Relaxed structures from a DFT study of MeSO3H adsorbed on TiN(111), with a full layer of O in the places of the next N, and H on one O in three

They can include metastable forms and reference structures, such as a clean host or a free molecule. Learned potentials proposed many of the starting structures, and made any amorphous part.

A slab (CH8N36O27STi48), relaxed in rev-vdW-DF2 with the first 48 atoms held:
121
Lattice="10.362 0 0 -5.181 8.9737 0 0 0 31.0434" pbc="T T F"
O 1.727 0 5.007
O 6.908 0 5.007
O -0.863 1.496 5.007
O 4.317 1.496 5.007
O 1.727 2.991 5.007
O 6.908 2.991 5.007
O -0.863 4.487 5.007
O 4.317 4.487 5.007
O -3.454 5.982 5.007
O 1.727 5.982 5.007
O -0.863 7.479 5.007
O 4.317 7.479 5.007
Ti 3.454 0 5.958
Ti 8.635 0 5.958
Ti 0.863 1.496 5.958
Ti 6.045 1.496 5.958
Ti -1.727 2.991 5.958
Ti 3.454 2.991 5.958
Ti 0.863 4.487 5.958
Ti 6.045 4.487 5.958
Ti -1.727 5.982 5.958
Ti 3.454 5.982 5.958
Ti -4.317 7.479 5.958
Ti 0.863 7.479 5.958
N 0 0 7.18
N 5.181 0 7.18
N 2.591 1.496 7.18
N 7.772 1.496 7.18
N 0 2.991 7.18
N 5.181 2.991 7.18
N -2.591 4.487 7.18
N 2.591 4.487 7.18
N 0 5.982 7.18
N 5.181 5.982 7.18
N -2.591 7.479 7.18
N 2.591 7.479 7.18
Ti 1.727 0 8.401
Ti 6.908 0 8.401
Ti -0.863 1.496 8.401
Ti 4.317 1.496 8.401
Ti 1.727 2.991 8.401
Ti 6.908 2.991 8.401
Ti -0.863 4.487 8.401
Ti 4.317 4.487 8.401
Ti -3.454 5.982 8.401
Ti 1.727 5.982 8.401
Ti -0.863 7.479 8.401
Ti 4.317 7.479 8.401
N 0.86 1.501 9.628
N 6.042 1.5 9.628
N -1.726 2.995 9.631
N 3.458 2.995 9.628
N 0.86 4.484 9.627
N 6.043 4.486 9.63
N -1.732 5.982 9.631
N 3.457 5.987 9.629
N -4.313 7.477 9.631
N 0.869 7.478 9.628
N -1.728 8.969 9.625
N 3.454 8.972 9.627
Ti 2.593 1.494 10.844
Ti 0.001 8.971 10.844
Ti 0.002 0 10.856
Ti 7.767 1.495 10.855
Ti -0.003 2.993 10.862
Ti 5.184 2.992 10.871
Ti 2.588 4.493 10.854
Ti 7.766 4.487 10.871
Ti -0.002 5.987 10.856
Ti 5.184 5.983 10.862
Ti -2.585 7.48 10.872
Ti 2.59 7.479 10.865
N -0.861 1.508 12.083
N 4.322 1.503 12.072
N 1.712 2.991 12.078
N 6.897 3.005 12.083
N -0.861 4.483 12.093
N 4.328 4.476 12.09
N -3.451 5.988 12.104
N 1.74 5.981 12.071
N -0.876 7.473 12.08
N 4.308 7.478 12.09
N -3.459 8.961 12.073
N 1.735 8.967 12.077
Ti 3.446 0.053 13.226
Ti 6.097 1.484 13.238
Ti 0.817 7.44 13.217
Ti 8.677 0.067 13.277
Ti 0.907 1.431 13.271
Ti 3.386 2.993 13.269
Ti 8.557 2.987 13.278
Ti 6.073 4.54 13.32
Ti 0.897 4.559 13.277
Ti -1.696 5.931 13.306
Ti 3.49 5.918 13.275
Ti 5.984 7.473 13.296
O -0.004 0.006 14.288
O 2.59 1.494 14.257
O 7.766 1.485 14.29
O -2.588 4.481 14.302
O 2.585 4.481 14.282
O 0.005 5.987 14.293
O 5.171 5.983 14.299
O 0.017 8.96 14.334
O 0.003 2.987 14.411
O 5.152 2.951 14.421
O -2.583 7.515 14.425
O 2.581 7.478 14.41
H 4.952 2.743 15.383
H 0.022 2.97 15.385
H 2.547 7.477 15.385
H -2.514 7.791 15.386
H 0.132 8.897 15.42
O 4.188 2.034 16.817
O -2.244 8.855 16.82
O 0.216 8.865 16.774
S 4.148 0.617 17.216
C 4.222 0.58 18.993
H 5.133 1.101 19.308
H -0.949 8.507 19.314
H 3.33 1.094 19.369

A slab (CH8N36O27STi48), relaxed in vdW-DF2 with the first 48 atoms held:
121
Lattice="10.6041 0 0 -5.3021 9.1834 0 0 0 31.7688" pbc="T T F"
O 1.768 0 5.124
O 7.069 0 5.124
O -0.883 1.531 5.124
O 4.418 1.531 5.124
O 1.768 3.061 5.124
O 7.069 3.061 5.124
O -0.883 4.592 5.124
O 4.418 4.592 5.124
O -3.535 6.122 5.124
O 1.768 6.122 5.124
O -0.883 7.653 5.124
O 4.418 7.653 5.124
Ti 3.534 0 6.098
Ti 8.837 0 6.098
Ti 0.883 1.531 6.098
Ti 6.186 1.531 6.098
Ti -1.768 3.061 6.098
Ti 3.534 3.061 6.098
Ti 0.883 4.592 6.098
Ti 6.186 4.592 6.098
Ti -1.768 6.122 6.098
Ti 3.534 6.122 6.098
Ti -4.418 7.653 6.098
Ti 0.883 7.653 6.098
N 0 0 7.348
N 5.302 0 7.348
N 2.651 1.531 7.348
N 7.953 1.531 7.348
N 0 3.061 7.348
N 5.302 3.061 7.348
N -2.651 4.592 7.348
N 2.651 4.592 7.348
N 0 6.122 7.348
N 5.302 6.122 7.348
N -2.651 7.653 7.348
N 2.651 7.653 7.348
Ti 1.768 0 8.597
Ti 7.069 0 8.597
Ti -0.883 1.531 8.597
Ti 4.418 1.531 8.597
Ti 1.768 3.061 8.597
Ti 7.069 3.061 8.597
Ti -0.883 4.592 8.597
Ti 4.418 4.592 8.597
Ti -3.535 6.122 8.597
Ti 1.768 6.122 8.597
Ti -0.883 7.653 8.597
Ti 4.418 7.653 8.597
N -1.769 9.178 9.849
N 0.88 1.537 9.851
N 6.183 1.536 9.851
N -1.765 3.064 9.854
N 3.539 3.066 9.851
N 0.879 4.588 9.851
N 6.183 4.59 9.853
N -1.774 6.122 9.854
N 3.537 6.128 9.852
N -4.413 7.651 9.854
N 0.89 7.653 9.85
N 3.536 9.18 9.851
Ti 2.656 1.53 11.09
Ti 7.948 1.527 11.1
Ti -0.003 3.062 11.116
Ti 5.304 3.062 11.129
Ti 2.646 4.601 11.103
Ti 7.946 4.589 11.122
Ti -0.006 6.128 11.102
Ti 5.305 6.123 11.109
Ti -2.642 7.656 11.128
Ti 2.651 7.654 11.119
Ti -5.296 9.182 11.105
Ti 0.002 9.182 11.086
N -0.881 1.542 12.364
N 4.424 1.535 12.353
N 1.753 3.06 12.359
N 7.06 3.074 12.364
N -0.88 4.588 12.374
N 4.429 4.581 12.373
N -3.532 6.128 12.386
N 1.78 6.12 12.351
N -0.894 7.648 12.36
N 4.409 7.652 12.372
N -3.54 9.172 12.354
N 1.774 9.178 12.357
Ti 3.522 0.06 13.53
Ti 6.25 1.52 13.543
Ti 0.834 7.607 13.518
Ti 8.886 0.076 13.593
Ti 0.935 1.457 13.587
Ti 3.455 3.066 13.588
Ti 8.75 3.056 13.591
Ti 0.92 4.672 13.591
Ti 6.22 4.654 13.636
Ti -1.731 6.059 13.623
Ti 3.58 6.05 13.591
Ti 6.116 7.645 13.611
O -0.003 0.006 14.593
O 2.65 1.534 14.561
O 7.951 1.518 14.596
O -2.648 4.586 14.61
O 2.645 4.587 14.589
O 0.003 6.127 14.598
O 5.294 6.123 14.609
O 0.022 9.168 14.645
O 5.276 3.024 14.734
O 0.004 3.057 14.727
O -2.642 7.687 14.738
O 2.641 7.653 14.724
H 5.107 2.836 15.697
H 0.022 3.042 15.698
H 2.595 7.66 15.696
H -2.575 7.93 15.699
H 0.122 9.112 15.69
O 4.295 2.06 17.195
O -2.274 9.076 17.195
O 0.209 9.078 17.158
S 4.255 0.629 17.599
C 4.314 0.597 19.407
H 5.223 1.104 19.723
H -0.989 8.742 19.727
H 3.432 1.117 19.773
